Relaxed structures: I4/mcm W5Si3(110) on P-4m2 InGaAs2(100) [zincblende (110)]

3 cells of W5Si3(110) on 4 of InGaAs2(100), with [1-11] along [011]; the film is strained by +0.1% and −2.4% in the plane and +1.0% along its normal. The learned potential PET-MAD placed the film on the substrate, for up to three pairs of terminations. DFT then relaxed up to 6 Å on each side of the interface, with the rest of the substrate held and the rest of the film rigid, and the same atoms of each slab alone.

The interface (48 As, 24 Ga, 24 In, 36 Si and 60 W atoms), relaxed in r2SCAN+rVV10:
192
Lattice="4.1287 5.929 0 -12.3861 5.929 0 0 0 50.4" pbc="T T F"
As -6.199 4.101 6.506
As -2.07 4.101 6.506
As 2.059 4.101 6.506
As -6.199 10.031 6.506
In -8.263 5.509 7.145
In -4.135 5.509 7.145
In -0.006 5.509 7.145
In -8.263 11.438 7.145
Ga -6.192 2.978 8.706
Ga -2.063 2.978 8.706
Ga 2.066 2.978 8.706
Ga -6.192 8.907 8.706
As 0 1.605 8.753
As -8.257 7.534 8.753
As -4.128 7.534 8.753
As 0 7.534 8.753
As -6.192 4.307 10.822
As -2.064 4.307 10.822
As 2.065 4.307 10.822
In -8.256 5.923 10.845
In -4.128 5.923 10.845
In 0.001 5.923 10.845
As -6.192 10.236 10.822
In -8.256 11.852 10.845
As 0 1.602 12.894
Ga -6.193 2.964 12.894
Ga -2.064 2.965 12.894
Ga 2.064 2.965 12.894
As -8.257 7.531 12.894
As -4.129 7.531 12.894
As 0 7.531 12.894
Ga -6.193 8.893 12.894
In 0 0 14.959
As -6.193 4.327 14.959
As -2.064 4.327 14.959
As 2.064 4.327 14.959
In -8.257 5.929 14.959
In -4.129 5.929 14.959
In 0 5.929 14.959
As -6.193 10.256 14.959
As 0 1.602 17.023
Ga -6.193 2.964 17.023
Ga -2.064 2.965 17.023
Ga 2.064 2.965 17.023
As -8.257 7.531 17.023
As -4.129 7.531 17.023
As 0 7.531 17.023
Ga -6.193 8.893 17.023
In 0 0 19.087
As -6.193 4.327 19.087
As -2.064 4.327 19.087
As 2.064 4.327 19.087
In -8.257 5.929 19.087
In -4.129 5.929 19.087
In 0 5.929 19.087
As -6.193 10.256 19.087
As 0 1.602 21.152
Ga -6.193 2.964 21.152
Ga -2.064 2.965 21.152
Ga 2.064 2.965 21.152
As -8.257 7.531 21.152
As -4.129 7.531 21.152
As 0 7.531 21.152
Ga -6.193 8.893 21.152
In 0 0 23.216
As -6.193 4.327 23.216
As -2.064 4.327 23.216
As 2.064 4.327 23.216
In -8.257 5.929 23.216
In -4.129 5.929 23.216
In 0 5.929 23.216
As -6.193 10.256 23.216
As -0.017 1.598 25.239
Ga -2.058 2.951 25.2
Ga -6.21 8.814 25.193
Ga -6.166 2.985 25.321
As -4.115 7.545 25.264
As 0.032 7.54 25.335
Ga -10.331 8.87 25.306
As -8.272 7.459 25.375
As -1.923 4.539 27.04
In 3.982 5.741 27.111
In -4.165 5.843 27.232
As -6.206 10.276 27.151
As -6.181 4.227 27.504
As 1.973 4.152 27.476
In -8.226 5.91 27.557
In 0.165 6.1 27.556
Ga -6.436 8.983 29.134
Ga -1.874 3.599 29.207
As -0.193 1.216 29.286
As -4.377 7.541 29.297
Ga -5.842 3.527 29.914
Ga 2.318 3.594 29.919
As -8.564 7.149 29.928
As -0.224 7.127 30.033
Si -3.704 6.136 31.179
W -10.893 7.2 31.245
Si -6.519 10.347 31.178
Si -0.997 2.398 31.304
W -3.457 3.438 31.255
W -1.262 5.088 31.342
W 3.417 5.58 31.299
W -6.28 7.476 31.255
W -3.964 9.074 31.298
W -8.669 5.718 32.135
W 0.976 3.756 32.208
W -5.699 4.916 32.168
W 1.206 6.865 32.202
W -1.858 7.663 32.19
W -8.434 8.925 32.23
W -4.415 7.29 33.521
W -5.813 9.273 33.535
W -0.301 1.371 33.621
Si -4.247 3.017 33.575
Si -7.382 3.714 33.609
Si 2.656 4.99 33.621
W -3.058 5.325 33.643
Si -0.505 5.654 33.618
Si -6.996 6.946 33.586
Si -10.118 7.613 33.59
W -7.164 11.251 33.59
W -1.691 3.324 33.664
W 0.939 3.724 34.942
W -5.68 4.929 34.941
W -8.671 5.721 34.941
W -1.787 7.705 34.934
W -8.447 8.868 34.936
W 1.187 6.894 34.964
Si -0.99 2.332 35.927
Si -3.758 6.335 35.897
Si -6.484 10.248 35.881
W -3.477 3.53 36.019
W -1.281 5.121 36.008
W 3.42 5.499 36.004
W -10.904 7.095 36.002
W -6.215 7.48 35.971
W -4.028 9.079 35.982
Si -5.811 3.334 37.012
Si -7.188 5.311 37.01
Si 1.07 5.311 37.012
Si -8.564 7.287 37.012
Si -0.306 7.287 37.01
Si -9.94 9.264 37.01
W -2.1 1.554 38.03
W 0.109 3.138 38.028
W -9.524 5.114 38.028
W -4.853 5.506 38.03
W -2.643 7.09 38.028
W -7.605 9.459 38.03
Si -2.37 4.324 38.133
Si -12.004 6.3 38.133
Si -5.123 8.277 38.133
W -4.313 2.928 39.061
W -7.309 3.74 39.062
W 2.568 4.904 39.061
W -0.428 5.716 39.062
W -7.065 6.88 39.061
W -10.061 7.692 39.062
W -0.306 1.358 40.405
W -1.682 3.335 40.405
Si 0.88 3.681 40.44
Si -5.618 4.959 40.441
W -3.059 5.311 40.405
Si -8.753 5.657 40.44
Si 1.263 6.936 40.441
W -4.435 7.288 40.405
Si -1.872 7.634 40.44
Si -8.37 8.912 40.441
W -5.811 9.263 40.405
W -7.187 11.241 40.405
W -4.274 2.957 41.834
W -7.345 3.711 41.834
W 2.607 4.933 41.834
W -0.464 5.687 41.834
W -7.026 6.91 41.834
W -10.097 7.663 41.834
W -2.093 1.551 42.787
W 0.114 3.14 42.788
Si -2.368 4.324 42.816
W -9.52 5.117 42.788
W -4.845 5.504 42.787
Si -12.002 6.301 42.816
W -2.639 7.093 42.788
Si -5.121 8.277 42.816
W -7.598 9.457 42.787
Si -5.809 3.335 43.916
Si -7.182 5.312 43.918
Si 1.072 5.311 43.916
Si -8.562 7.287 43.916
Si -0.301 7.288 43.918
Si -9.935 9.265 43.918

The strained slab of I4/mcm W5Si3(110) alone (36 Si and 60 W atoms), relaxed in r2SCAN+rVV10:
96
Lattice="4.1287 5.929 0 -12.3861 5.929 0 0 0 25.92" pbc="T T F"
Si -0.987 2.342 6.533
Si -3.74 6.295 6.533
Si -6.492 10.248 6.533
W -3.423 3.564 6.811
W -1.303 5.072 6.811
W 3.458 5.54 6.811
W -10.937 7.048 6.811
W -6.176 7.516 6.811
W -4.056 9.025 6.811
W 1 3.734 7.609
W -5.726 4.902 7.609
W -8.633 5.711 7.609
W 1.155 6.878 7.609
W -1.752 7.687 7.609
W -8.479 8.855 7.609
W -0.301 1.36 9.029
W -1.672 3.322 9.031
W -3.053 5.313 9.028
W -4.424 7.274 9.031
W -5.805 9.265 9.028
W -7.177 11.227 9.031
Si -4.244 2.997 9.056
Si -7.363 3.662 9.056
Si 2.638 4.973 9.056
Si -0.481 5.638 9.055
Si -6.996 6.949 9.056
Si -10.115 7.614 9.056
W 0.953 3.719 10.369
W -5.678 4.916 10.369
W -8.68 5.696 10.369
W 1.203 6.892 10.369
W -1.799 7.672 10.369
W -8.431 8.868 10.369
Si -0.986 2.34 11.34
Si -3.739 6.293 11.34
Si -6.491 10.246 11.34
W -3.463 3.533 11.436
W -1.263 5.103 11.435
W 3.418 5.509 11.436
W -10.896 7.079 11.435
W -6.215 7.485 11.436
W -4.015 9.056 11.435
Si -5.803 3.329 12.448
Si -7.18 5.306 12.446
Si 1.078 5.306 12.448
Si -8.556 7.282 12.448
Si -0.299 7.282 12.446
Si -9.932 9.258 12.446
W -2.092 1.548 13.466
W 0.117 3.132 13.464
W -9.516 5.109 13.464
W -4.845 5.501 13.466
W -2.635 7.085 13.464
W -7.597 9.454 13.466
Si -2.362 4.319 13.569
Si -11.996 6.295 13.569
Si -5.115 8.271 13.569
W -4.305 2.923 14.497
W -7.301 3.734 14.498
W 2.576 4.899 14.497
W -0.42 5.711 14.498
W -7.057 6.875 14.497
W -10.053 7.687 14.498
W -0.298 1.353 15.841
W -1.674 3.33 15.841
W -3.051 5.305 15.841
W -4.427 7.283 15.841
W -5.803 9.258 15.841
W -7.179 11.235 15.841
Si 0.888 3.676 15.876
Si -5.61 4.954 15.877
Si -8.745 5.652 15.876
Si 1.271 6.931 15.877
Si -1.864 7.628 15.876
Si -8.363 8.907 15.877
W -4.266 2.952 17.27
W -7.337 3.705 17.27
W 2.615 4.928 17.27
W -0.456 5.682 17.27
W -7.018 6.904 17.27
W -10.089 7.658 17.27
W -2.085 1.546 18.224
W 0.122 3.135 18.225
W -9.512 5.111 18.225
W -4.837 5.499 18.224
W -2.631 7.088 18.225
W -7.59 9.451 18.224
Si -2.36 4.319 18.253
Si -11.994 6.295 18.253
Si -5.112 8.272 18.253
Si -5.801 3.329 19.353
Si -7.174 5.307 19.355
Si 1.08 5.306 19.353
Si -8.554 7.282 19.353
Si -0.293 7.283 19.355
Si -9.927 9.259 19.355

The interface (48 As, 24 Ga, 24 In, 36 Si and 60 W atoms), relaxed in r2SCAN+rVV10:
192
Lattice="4.1287 5.929 0 -12.3861 5.929 0 0 0 51.2" pbc="T T F"
As -0.004 1.472 6.771
As -8.261 7.401 6.771
As -4.133 7.401 6.771
As -0.004 7.401 6.771
Ga -2.068 2.571 7.539
Ga -10.325 8.5 7.539
Ga -6.197 8.5 7.539
Ga -2.068 8.5 7.539
In 0.001 0.029 9.005
In -8.256 5.958 9.005
In -4.128 5.958 9.005
In 0.001 5.958 9.005
As -6.194 4.345 9.2
As -2.065 4.346 9.2
As 2.063 4.345 9.2
As -6.194 10.274 9.2
As 0.002 1.565 11.176
Ga -2.063 2.944 11.242
As -8.255 7.494 11.176
As -4.127 7.494 11.176
As 0.002 7.494 11.176
Ga -10.32 8.873 11.242
Ga -6.191 8.873 11.242
Ga -2.063 8.873 11.242
In 0 0 13.277
As -6.193 4.327 13.277
As -2.064 4.327 13.277
As 2.064 4.327 13.277
In -8.257 5.929 13.277
In -4.129 5.929 13.277
In 0 5.929 13.277
As -6.193 10.256 13.277
As 0 1.602 15.342
Ga -6.193 2.964 15.342
Ga -2.064 2.965 15.342
Ga 2.064 2.965 15.342
As -8.257 7.531 15.342
As -4.129 7.531 15.342
As 0 7.531 15.342
Ga -6.193 8.893 15.342
In 0 0 17.406
As -6.193 4.327 17.406
As -2.064 4.327 17.406
As 2.064 4.327 17.406
In -8.257 5.929 17.406
In -4.129 5.929 17.406
In 0 5.929 17.406
As -6.193 10.256 17.406
As 0 1.602 19.47
Ga -6.193 2.964 19.47
Ga -2.064 2.965 19.47
Ga 2.064 2.965 19.47
As -8.257 7.531 19.47
As -4.129 7.531 19.47
As 0 7.531 19.47
Ga -6.193 8.893 19.47
In 0 0 21.535
As -6.193 4.327 21.535
As -2.064 4.327 21.535
As 2.064 4.327 21.535
In -8.257 5.929 21.535
In -4.129 5.929 21.535
In 0 5.929 21.535
As -6.193 10.256 21.535
As 0 1.602 23.599
Ga -6.193 2.964 23.599
Ga -2.064 2.965 23.599
Ga 2.064 2.965 23.599
As -8.257 7.531 23.599
As -4.129 7.531 23.599
As 0 7.531 23.599
Ga -6.193 8.893 23.599
As -6.201 4.343 25.629
As 2.078 4.344 25.608
As -2.055 4.426 25.618
In -8.32 5.86 25.64
In 0.034 5.95 25.624
In -4.148 5.956 25.679
In -8.217 11.815 25.67
As -6.21 10.123 25.797
As 0.089 7.73 27.525
Ga -10.239 8.749 27.497
As -0.062 1.672 27.669
Ga -2.085 8.9 27.669
Ga -2.012 3.207 27.756
As -8.268 7.287 27.815
As -4.046 7.429 27.844
Ga -6.194 8.721 27.989
In 0.479 6.146 29.483
As 2.288 3.835 29.724
In -9.926 6.315 29.678
As -6.439 4.263 29.794
In -0.54 1.228 30.215
In -3.602 6.376 30.202
As -6.2 9.674 30.373
As -2.059 3.858 30.458
Si -5.476 2.794 31.615
W -8.469 9.749 31.744
W -3.003 1.733 31.843
W -8.05 4.05 31.755
Si 1.37 4.919 31.835
W -5.795 5.658 31.826
W -1.084 6.008 31.778
Si -8.183 6.888 31.76
W -10.66 8.138 31.759
W -0.535 3.454 32.651
W -3.608 4.283 32.66
W -10.195 5.517 32.745
W -3.304 7.476 32.748
W -6.247 8.223 32.674
W 3.359 6.208 32.776
W -6.156 3.889 34.027
Si 0.911 1.585 34.099
Si -2.238 2.246 34.114
W 2.079 3.89 34.134
Si -1.859 5.536 34.083
W -7.56 5.859 34.115
Si -5.001 6.225 34.128
W -8.912 7.841 34.093
W -0.664 7.864 34.136
Si -4.599 9.483 34.118
Si -7.731 10.11 34.116
W 0.687 5.851 34.18
W -0.56 3.481 35.448
W -3.524 4.296 35.44
W -10.193 5.456 35.438
W 3.322 6.248 35.474
W -3.286 7.454 35.468
W -6.283 8.243 35.451
Si -5.493 2.93 36.407
Si 1.392 4.85 36.436
Si -8.243 6.858 36.403
W -3.025 1.72 36.518
W -7.959 4.078 36.498
W -5.763 5.664 36.516
W -1.086 6.046 36.529
W -10.713 8.008 36.51
W -8.52 9.61 36.519
Si -0.67 1.904 37.526
Si -2.047 3.88 37.523
Si -11.68 5.857 37.523
Si -3.423 5.856 37.526
Si -4.799 7.833 37.523
Si -6.175 9.809 37.526
W -4.383 3.683 38.541
W 0.289 4.076 38.544
W 2.498 5.66 38.541
W -9.345 6.052 38.544
W -7.136 7.636 38.541
W -2.464 8.028 38.544
Si -6.863 4.869 38.646
Si 0.018 6.846 38.646
Si -9.615 8.822 38.646
W 0.828 1.497 39.574
W -2.168 2.309 39.575
W -1.924 5.45 39.574
W -4.92 6.262 39.575
W -4.677 9.402 39.574
W -7.673 10.214 39.575
W -6.175 3.881 40.918
W 2.082 3.88 40.918
W -7.551 5.856 40.918
W 0.706 5.857 40.918
W -8.927 7.834 40.918
W -0.67 7.833 40.918
Si -0.477 3.529 40.954
Si -3.612 4.227 40.953
Si -10.111 5.505 40.954
Si 3.269 6.203 40.953
Si -3.23 7.481 40.954
Si -6.365 8.179 40.953
W 0.867 1.526 42.347
W -2.204 2.28 42.347
W -1.885 5.479 42.347
W -4.956 6.233 42.347
W -4.638 9.432 42.347
W -7.709 10.185 42.347
W -4.379 3.686 43.302
W 0.296 4.073 43.301
Si -6.861 4.87 43.33
W 2.502 5.662 43.302
W -9.338 6.05 43.301
Si 0.021 6.846 43.33
W -7.131 7.639 43.302
W -2.456 8.026 43.301
Si -9.613 8.823 43.33
Si -0.668 1.904 44.43
Si -2.041 3.881 44.432
Si -11.675 5.857 44.432
Si -3.421 5.857 44.43
Si -4.794 7.834 44.432
Si -6.173 9.809 44.43

The interface (48 As, 24 Ga, 24 In, 36 Si and 60 W atoms), relaxed in r2SCAN+rVV10:
192
Lattice="4.1287 5.929 0 -12.3861 5.929 0 0 0 51.2" pbc="T T F"
As -0.004 1.472 6.556
As -8.261 7.401 6.556
As -4.133 7.401 6.556
As -0.004 7.401 6.556
Ga -2.068 2.571 7.325
Ga -10.325 8.5 7.325
Ga -6.197 8.5 7.325
Ga -2.068 8.5 7.325
In 0.001 0.029 8.791
In -8.256 5.958 8.791
In -4.128 5.958 8.791
In 0.001 5.958 8.791
As -6.194 4.345 8.986
As -2.065 4.346 8.986
As 2.063 4.345 8.986
As -6.194 10.274 8.986
As 0.002 1.565 10.962
Ga -2.063 2.944 11.027
As -8.255 7.494 10.962
As -4.127 7.494 10.962
As 0.002 7.494 10.962
Ga -10.32 8.873 11.027
Ga -6.191 8.873 11.027
Ga -2.063 8.873 11.027
In 0 0 13.063
As -6.193 4.327 13.063
As -2.064 4.327 13.063
As 2.064 4.327 13.063
In -8.257 5.929 13.063
In -4.129 5.929 13.063
In 0 5.929 13.063
As -6.193 10.256 13.063
As 0 1.602 15.127
Ga -6.193 2.964 15.127
Ga -2.064 2.965 15.127
Ga 2.064 2.965 15.127
As -8.257 7.531 15.127
As -4.129 7.531 15.127
As 0 7.531 15.127
Ga -6.193 8.893 15.127
In 0 0 17.192
As -6.193 4.327 17.192
As -2.064 4.327 17.192
As 2.064 4.327 17.192
In -8.257 5.929 17.192
In -4.129 5.929 17.192
In 0 5.929 17.192
As -6.193 10.256 17.192
As 0 1.602 19.256
Ga -6.193 2.964 19.256
Ga -2.064 2.965 19.256
Ga 2.064 2.965 19.256
As -8.257 7.531 19.256
As -4.129 7.531 19.256
As 0 7.531 19.256
Ga -6.193 8.893 19.256
In 0 0 21.32
As -6.193 4.327 21.32
As -2.064 4.327 21.32
As 2.064 4.327 21.32
In -8.257 5.929 21.32
In -4.129 5.929 21.32
In 0 5.929 21.32
As -6.193 10.256 21.32
As 0 1.602 23.385
Ga -6.193 2.964 23.385
Ga -2.064 2.965 23.385
Ga 2.064 2.965 23.385
As -8.257 7.531 23.385
As -4.129 7.531 23.385
As 0 7.531 23.385
Ga -6.193 8.893 23.385
As -2.016 4.336 25.428
As -6.243 4.398 25.361
In -4.105 5.873 25.417
As -6.228 10.269 25.432
As 2.087 4.244 25.507
In 0.082 5.891 25.455
In 4.081 5.94 25.471
In -8.329 5.973 25.463
Ga -6.167 2.961 27.306
As -4.106 7.526 27.428
As 0.035 7.606 27.45
Ga -6.181 8.844 27.433
Ga -2.053 3.034 27.513
As -0.052 1.575 27.586
As -8.249 7.507 27.556
Ga -10.354 8.843 27.66
As -5.995 4.167 29.443
As -2.081 4.746 29.407
As 1.619 4.69 29.376
In -8.172 5.854 29.622
As -6.111 10.001 29.569
In -8.243 11.697 29.57
In -4.128 6.533 29.851
In -0.531 7.115 29.943
Si -0.343 4.555 30.979
Si -3.285 8.976 31.012
Si -10.142 7.052 31.134
W 2.029 5.153 31.935
W -5.624 8.811 31.937
Si -2.469 1.99 32.042
W -5.02 3.162 31.975
W -2.869 4.707 32.049
Si -5.409 5.986 32.086
Si -8.017 9.848 32.101
W 0 0.811 32.198
W -7.852 7.122 32.188
W -0.321 6.518 32.836
W -7.296 4.576 33.023
W -3.339 7.258 32.981
W -0.576 3.334 33.058
W -10.151 5.316 33.051
W -10.05 8.607 33.075
Si -1.636 8.533 34.349
W -1.855 1.02 34.443
W -3.228 2.976 34.407
Si 1.083 4.69 34.365
W -4.612 4.952 34.401
Si -2.015 5.308 34.355
W -5.981 6.92 34.426
Si -4.806 9.178 34.386
Si 0.712 1.351 34.483
Si -8.537 6.607 34.483
W -7.362 8.913 34.469
W -8.717 10.897 34.453
W -7.24 4.539 35.744
W -0.348 6.539 35.74
W -0.583 3.395 35.79
W -10.228 5.332 35.773
W -3.319 7.312 35.753
W -9.975 8.538 35.783
Si -2.541 2.002 36.722
Si -5.28 5.93 36.72
Si -8.03 9.895 36.75
W -0.046 0.807 36.824
W -5.005 3.177 36.823
W -2.798 4.76 36.824
W 1.876 5.153 36.823
W -7.758 7.13 36.823
W -5.551 8.713 36.824
Si 0.914 2.98 37.839
Si -8.719 4.956 37.839
Si -0.462 4.956 37.842
Si -10.095 6.933 37.842
Si -1.838 6.933 37.839
Si -3.214 8.909 37.842
W -1.422 2.783 38.857
W -6.384 5.152 38.859
W -4.175 6.736 38.857
W 0.497 7.128 38.859
W -9.137 9.105 38.859
W -6.927 10.688 38.857
Si -3.902 3.969 38.963
Si 2.979 5.946 38.963
Si -6.654 7.922 38.963
W 0.793 1.408 39.895
W 1.038 4.551 39.893
W -1.96 5.36 39.895
W -8.596 6.528 39.893
W -1.715 8.504 39.893
W -4.712 9.313 39.895
W -1.832 1.001 41.242
W -3.219 2.982 41.241
W -4.585 4.954 41.242
W -5.972 6.935 41.241
W -7.337 8.906 41.242
W -8.724 10.887 41.241
Si -0.637 3.306 41.251
Si -7.162 4.627 41.253
Si -10.271 5.282 41.251
Si -0.281 6.603 41.253
Si -3.389 7.259 41.251
Si -9.915 8.58 41.253
W 0.821 1.332 42.659
W 1.013 4.626 42.661
W -1.932 5.285 42.659
W -8.62 6.602 42.661
W -1.739 8.578 42.661
W -4.684 9.237 42.659
W -1.382 2.76 43.568
W -6.411 5.171 43.569
W -4.135 6.713 43.568
W 0.47 7.148 43.569
W -9.163 9.124 43.569
W -6.887 10.666 43.568
Si -3.898 3.966 43.685
Si 2.983 5.942 43.685
Si -6.651 7.918 43.685
Si 0.918 2.978 44.646
Si -8.715 4.954 44.646
Si -1.834 6.93 44.646

The strained slab of I4/mcm W5Si3(110) alone (36 Si and 60 W atoms), relaxed in r2SCAN+rVV10:
96
Lattice="4.1287 5.929 0 -12.3861 5.929 0 0 0 26.88" pbc="T T F"
Si -0.472 4.93 6.657
Si -10.106 6.907 6.657
Si -3.225 8.883 6.657
Si -2.536 1.966 7.542
Si -5.289 5.919 7.542
Si -8.041 9.871 7.542
W -0.017 0.77 7.744
W -5.055 3.161 7.744
W -2.77 4.723 7.744
W 1.826 5.138 7.744
W -7.808 7.114 7.744
W -5.522 8.675 7.744
W -0.513 3.279 8.613
W -7.312 4.605 8.613
W -10.146 5.255 8.613
W -0.431 6.581 8.613
W -3.265 7.232 8.613
W -10.065 8.557 8.613
W -1.86 0.983 10.001
Si 0.717 1.291 10.043
W -3.213 2.949 10.001
Si 1.091 4.617 10.042
W -4.612 4.936 10.001
Si -2.035 5.244 10.043
Si -8.543 6.593 10.042
W -5.965 6.901 10.001
Si -1.662 8.569 10.042
W -7.365 8.889 10.001
Si -4.788 9.197 10.042
W -8.718 10.854 10.001
W -0.594 3.345 11.364
W -7.232 4.539 11.365
W -10.227 5.322 11.364
W -0.351 6.516 11.364
W -3.346 7.298 11.364
W -9.984 8.492 11.364
Si -2.537 1.966 12.316
Si -5.289 5.918 12.316
Si -8.042 9.871 12.316
W -0.056 0.781 12.422
W -5.016 3.151 12.42
W -2.809 4.734 12.422
W 1.865 5.127 12.42
W -7.769 7.104 12.42
W -5.561 8.687 12.422
Si 0.904 2.954 13.436
Si -8.73 4.931 13.436
Si -0.473 4.93 13.439
Si -10.106 6.907 13.439
Si -1.849 6.907 13.436
Si -3.225 8.883 13.439
W -1.433 2.757 14.455
W -6.395 5.126 14.457
W -4.186 6.71 14.455
W 0.486 7.102 14.457
W -9.147 9.079 14.457
W -6.938 10.662 14.455
Si -3.913 3.943 14.56
Si 2.969 5.92 14.56
Si -6.665 7.896 14.56
W 0.782 1.382 15.492
W 1.027 4.526 15.49
W -1.97 5.334 15.492
W -8.606 6.502 15.49
W -1.725 8.478 15.49
W -4.723 9.287 15.492
W -1.843 0.975 16.84
W -3.23 2.956 16.838
Si -0.648 3.28 16.849
W -4.596 4.928 16.84
Si -10.281 5.256 16.849
W -5.982 6.909 16.838
Si -3.4 7.233 16.849
W -7.348 8.88 16.84
W -8.735 10.861 16.838
Si -7.173 4.601 16.851
Si -0.292 6.577 16.851
Si -9.925 8.554 16.851
W 0.81 1.306 18.257
W 1.002 4.6 18.258
W -1.942 5.259 18.257
W -8.631 6.576 18.258
W -1.75 8.552 18.258
W -4.695 9.211 18.257
W -1.393 2.735 19.165
W -6.422 5.146 19.166
W -4.146 6.687 19.165
W 0.459 7.122 19.166
W -9.174 9.098 19.166
W -6.898 10.64 19.165
Si -3.909 3.94 19.283
Si 2.972 5.916 19.283
Si -6.662 7.892 19.283
Si 0.907 2.952 20.243
Si -8.726 4.928 20.243
Si -1.845 6.904 20.243
